Relaxed structures: Li2NbSe2

The Li and Nb atoms of Li2NbSe2 were arranged in different patterns on the sites that they share. All patterns used one cell of 10 atoms with 6 of these sites, and the atoms and the lattice relaxed.

Li2NbSe2 (P-4m2), P-4m2 order with 67% unlike pairs, relaxed in r2SCAN (VASP):
{"group": "P-4m2", "cell": {"a": 4.159, "c": 6.105}, "sites": [["Li", "1a", 0, 0, 0], ["Li", "1d", 0, 0, 0.5], ["Nb", "1c", 0.5, 0.5, 0.5], ["Se", "2g", 0, 0.5, 0.7444]]}

Li2NbSe2 (P-4m2), P-4m2 order with 67% unlike pairs, relaxed in PBEsol (GPAW):
{"group": "P-4m2", "cell": {"a": 4.105, "c": 6.126}, "sites": [["Li", "1a", 0, 0, 0], ["Li", "1d", 0, 0, 0.5], ["Nb", "1c", 0.5, 0.5, 0.5], ["Se", "2g", 0, 0.5, 0.7449]]}

Li2NbSe2 (P-4m2), P-4m2 order with 67% unlike pairs, relaxed in rev-vdW-DF2 (CP2K):
{"group": "P-4m2", "cell": {"a": 4.135, "c": 6.18}, "sites": [["Li", "1a", 0, 0, 0], ["Li", "1d", 0, 0, 0.5], ["Nb", "1c", 0.5, 0.5, 0.5], ["Se", "2g", 0, 0.5, 0.7506]]}

Li2NbSe2 (P-4m2), P-4m2 order with 100% unlike pairs, relaxed in r2SCAN (VASP):
{"group": "P-4m2", "cell": {"a": 4.176, "c": 6.086}, "sites": [["Li", "1a", 0, 0, 0], ["Li", "1c", 0.5, 0.5, 0.5], ["Nb", "1d", 0, 0, 0.5], ["Se", "2g", 0, 0.5, 0.7399]]}

Li2NbSe2 (P-4m2), P-4m2 order with 100% unlike pairs, relaxed in PBEsol (GPAW):
{"group": "P-4m2", "cell": {"a": 4.123, "c": 6.086}, "sites": [["Li", "1a", 0, 0, 0], ["Li", "1c", 0.5, 0.5, 0.5], ["Nb", "1d", 0, 0, 0.5], ["Se", "2g", 0, 0.5, 0.7417]]}

Li2NbSe2 (P-4m2), P-4m2 order with 100% unlike pairs, relaxed in rev-vdW-DF2 (CP2K):
{"group": "P-4m2", "cell": {"a": 4.176, "c": 6.088}, "sites": [["Li", "1a", 0, 0, 0], ["Li", "1c", 0.5, 0.5, 0.5], ["Nb", "1d", 0, 0, 0.5], ["Se", "2g", 0, 0.5, 0.7455]]}

Li2NbSe2 (Fmm2), relaxed in PBEsol (GPAW):
{"group": "Fmm2", "cell": {"a": 8.196, "b": 8.497, "c": 11.648}, "sites": [["Li", "4a", 0, 0, 0.759], ["Li", "4a", 0, 0, 0.9937], ["Li", "8b", 0.25, 0.25, 0.244], ["Nb", "4a", 0, 0, 0.2498], ["Nb", "4a", 0, 0, 0.503], ["Se", "8c", 0, 0.2414, 0.3783], ["Se", "8d", 0.2498, 0, 0.1249]]}

Li2NbSe2 (Fmm2), relaxed in rev-vdW-DF2 (CP2K):
{"group": "Fmm2", "cell": {"a": 8.327, "b": 8.567, "c": 11.736}, "sites": [["Li", "4a", 0, 0, 0.7567], ["Li", "4a", 0, 0, 0.9961], ["Li", "8b", 0.25, 0.25, 0.2459], ["Nb", "4a", 0, 0, 0.2514], ["Nb", "4a", 0, 0, 0.4996], ["Se", "8c", 0, 0.248, 0.3768], ["Se", "8d", 0.2493, 0, 0.6254]]}

Li2NbSe2 (P-4m2), P-4m2 order with 33% unlike pairs, relaxed in r2SCAN (VASP):
{"group": "P-4m2", "cell": {"a": 4.167, "c": 5.886}, "sites": [["Li", "1c", 0.5, 0.5, 0.5], ["Li", "1d", 0, 0, 0.5], ["Nb", "1a", 0, 0, 0], ["Se", "2g", 0, 0.5, 0.7534]]}

Li2NbSe2 (P-4m2), P-4m2 order with 33% unlike pairs, relaxed in PBEsol (GPAW):
{"group": "P-4m2", "cell": {"a": 4.13, "c": 5.892}, "sites": [["Li", "1c", 0.5, 0.5, 0.5], ["Li", "1d", 0, 0, 0.5], ["Nb", "1a", 0, 0, 0], ["Se", "2g", 0, 0.5, 0.7564]]}

Li2NbSe2 (P-4m2), P-4m2 order with 33% unlike pairs, relaxed in rev-vdW-DF2 (CP2K):
{"group": "P-4m2", "cell": {"a": 4.199, "c": 5.891}, "sites": [["Li", "1c", 0.5, 0.5, 0.5], ["Li", "1d", 0, 0, 0.5], ["Nb", "1a", 0, 0, 0], ["Se", "2g", 0, 0.5, 0.7516]]}
